Relaxed structures: Fm-3m Mg2Ge(111) on R-3m YOF(0001)

3 cells of Mg2Ge(111) on 4 of YOF(0001), with [11-2] along [1-210]; the film is strained by −2.5% and −2.5% in the plane and +1.4% along its normal. The learned potential PET-MAD placed the film on the substrate, for up to three pairs of terminations. DFT then relaxed up to 6 Å on each side of the interface, with the rest of the substrate held and the rest of the film rigid, and the same atoms of each slab alone.

The interface (24 F, 21 Ge, 42 Mg, 24 O and 24 Y atoms), relaxed in r2SCAN+rVV10:
135
Lattice="7.5721 0 0 -3.786 6.5576 0 0 0 57.6" pbc="T T F"
F 1.896 1.097 6.934
F 5.682 1.097 6.934
F 0.003 4.375 6.934
F 3.789 4.375 6.934
Y 0 2.186 7.996
Y 3.786 2.186 7.996
Y -1.893 5.464 7.996
Y 1.893 5.464 7.996
O 0.001 0 8.567
O 3.788 0 8.567
O -1.891 3.279 8.567
O 1.895 3.279 8.567
O 0 2.186 10.252
O 3.787 2.186 10.252
O -1.893 5.465 10.252
O 1.894 5.465 10.252
Y -0.001 0.001 10.815
Y 3.785 0.001 10.815
Y -1.894 3.279 10.815
Y 1.892 3.279 10.815
F 1.893 1.093 11.874
F 5.679 1.093 11.874
F 0 4.372 11.874
F 3.786 4.372 11.874
F 0 0 13.231
F 3.786 0 13.231
F -1.893 3.279 13.231
F 1.893 3.279 13.231
Y 1.893 1.093 14.277
Y 5.679 1.093 14.277
Y 0 4.372 14.277
Y 3.786 4.372 14.277
O 0 2.186 14.833
O 3.786 2.186 14.833
O -1.893 5.465 14.833
O 1.893 5.465 14.833
O 1.893 1.093 16.55
O 5.679 1.093 16.55
O 0 4.372 16.55
O 3.786 4.372 16.55
Y 0 2.186 17.105
Y 3.786 2.186 17.105
Y -1.893 5.465 17.105
Y 1.893 5.465 17.105
F 0 0 18.152
F 3.786 0 18.152
F -1.893 3.279 18.152
F 1.893 3.279 18.152
F -0.012 2.187 19.519
F 3.793 2.197 19.519
F -1.888 5.454 19.519
F 1.893 5.465 19.52
Y -0.002 0.021 20.558
Y -1.893 3.28 20.59
Y 1.911 3.27 20.557
Y -0.018 6.548 20.557
O 1.893 1.094 21.105
O 5.65 1.096 21.137
O 0.012 4.348 21.136
O 3.802 4.396 21.137
O 0.003 0.074 22.804
O 1.953 3.241 22.802
O -0.065 6.526 22.805
O -1.892 3.28 22.901
Y 1.892 1.094 23.41
Y 5.663 1.054 23.389
Y 0.043 4.38 23.388
Y 3.759 4.404 23.39
F 1.893 5.465 24.27
F 3.882 1.833 24.608
F 0.268 2.455 24.613
F -2.259 5.565 24.612
Mg 4.321 1.182 26.588
Mg 0.607 3.166 26.589
Mg -3.043 5.514 26.589
Ge 6.881 1.051 27.375
Ge 3.137 3.363 27.376
Ge -0.56 5.449 27.374
Mg 1.891 1.102 28.371
Mg -1.895 3.288 28.36
Mg 1.89 5.474 28.38
Mg 6.92 1.09 30.187
Mg 3.151 3.31 30.187
Mg -0.614 5.465 30.187
Ge 1.89 1.103 31.114
Ge -1.896 3.289 31.131
Ge 1.89 5.475 31.167
Mg 4.414 1.103 32.074
Mg 0.628 3.289 32.074
Mg -3.158 5.475 32.074
Mg 1.891 1.103 33.909
Mg -1.895 3.289 33.909
Mg 1.891 5.474 33.909
Ge 4.415 1.104 34.847
Ge 0.629 3.289 34.847
Ge -3.157 5.475 34.847
Mg -0.634 1.103 35.785
Mg 3.152 3.289 35.785
Mg -0.634 5.475 35.785
Mg 4.415 1.103 37.621
Mg 0.629 3.289 37.621
Mg -3.157 5.474 37.621
Ge -0.633 1.104 38.558
Ge 3.153 3.289 38.558
Ge -0.633 5.475 38.558
Mg 1.89 1.103 39.496
Mg -1.896 3.289 39.496
Mg 1.89 5.475 39.496
Mg -0.633 1.103 41.332
Mg 3.153 3.289 41.332
Mg -0.633 5.474 41.332
Ge 1.891 1.104 42.269
Ge -1.895 3.289 42.269
Ge 1.891 5.475 42.269
Mg 4.414 1.103 43.208
Mg 0.628 3.289 43.208
Mg -3.158 5.475 43.208
Mg 1.891 1.103 45.043
Mg -1.895 3.289 45.043
Mg 1.891 5.474 45.043
Ge 4.415 1.103 45.964
Ge 0.63 3.289 45.964
Ge -3.157 5.475 45.964
Mg -0.633 1.102 46.922
Mg 3.153 3.288 46.922
Mg -0.633 5.474 46.922
Mg 4.414 1.101 48.727
Mg 0.628 3.287 48.727
Mg -3.158 5.473 48.727
Ge -0.635 1.101 49.736
Ge 3.151 3.286 49.736
Ge -0.635 5.472 49.736
Mg 1.887 1.101 50.505
Mg 5.673 3.287 50.505
Mg 1.887 5.473 50.505

The strained slab of Fm-3m Mg2Ge(111) alone (21 Ge and 42 Mg atoms), relaxed in r2SCAN+rVV10:
63
Lattice="7.5721 0 0 -3.786 6.5576 0 0 0 38.4" pbc="T T F"
Mg 4.41 1.109 7.27
Mg 0.623 3.295 7.269
Mg -3.162 5.481 7.27
Ge -0.638 1.109 8.017
Ge 3.147 3.295 8.018
Ge -0.638 5.481 8.017
Mg 1.886 1.11 9.018
Mg -1.9 3.296 9.019
Mg 1.885 5.481 9.019
Mg -0.639 1.11 10.833
Mg 3.147 3.296 10.833
Mg -0.639 5.482 10.833
Ge 1.885 1.11 11.783
Ge -1.901 3.296 11.783
Ge 1.885 5.482 11.783
Mg 4.408 1.111 12.717
Mg 0.622 3.296 12.717
Mg -3.164 5.482 12.717
Mg 1.885 1.11 14.552
Mg -1.901 3.296 14.552
Mg 1.885 5.482 14.552
Ge 4.41 1.111 15.49
Ge 0.624 3.297 15.49
Ge -3.162 5.482 15.49
Mg -0.64 1.111 16.428
Mg 3.146 3.296 16.428
Mg -0.64 5.482 16.428
Mg 4.409 1.11 18.264
Mg 0.623 3.296 18.264
Mg -3.163 5.482 18.264
Ge -0.638 1.111 19.201
Ge 3.148 3.297 19.201
Ge -0.638 5.482 19.201
Mg 1.884 1.111 20.14
Mg -1.902 3.296 20.14
Mg 1.884 5.482 20.14
Mg -0.639 1.11 21.975
Mg 3.147 3.296 21.975
Mg -0.639 5.482 21.975
Ge 1.886 1.111 22.913
Ge -1.9 3.297 22.913
Ge 1.886 5.482 22.913
Mg 4.408 1.111 23.851
Mg 0.622 3.296 23.851
Mg -3.164 5.482 23.851
Mg 1.885 1.11 25.686
Mg -1.901 3.296 25.686
Mg 1.885 5.482 25.686
Ge 4.41 1.11 26.607
Ge 0.624 3.296 26.607
Ge -3.162 5.482 26.607
Mg -0.639 1.109 27.565
Mg 3.147 3.295 27.565
Mg -0.639 5.481 27.565
Mg 4.408 1.108 29.37
Mg 0.622 3.294 29.37
Mg -3.164 5.48 29.37
Ge 6.931 1.108 30.379
Ge 3.145 3.294 30.379
Ge -0.641 5.479 30.379
Mg 1.881 1.108 31.148
Mg 5.668 3.294 31.148
Mg 1.881 5.48 31.148
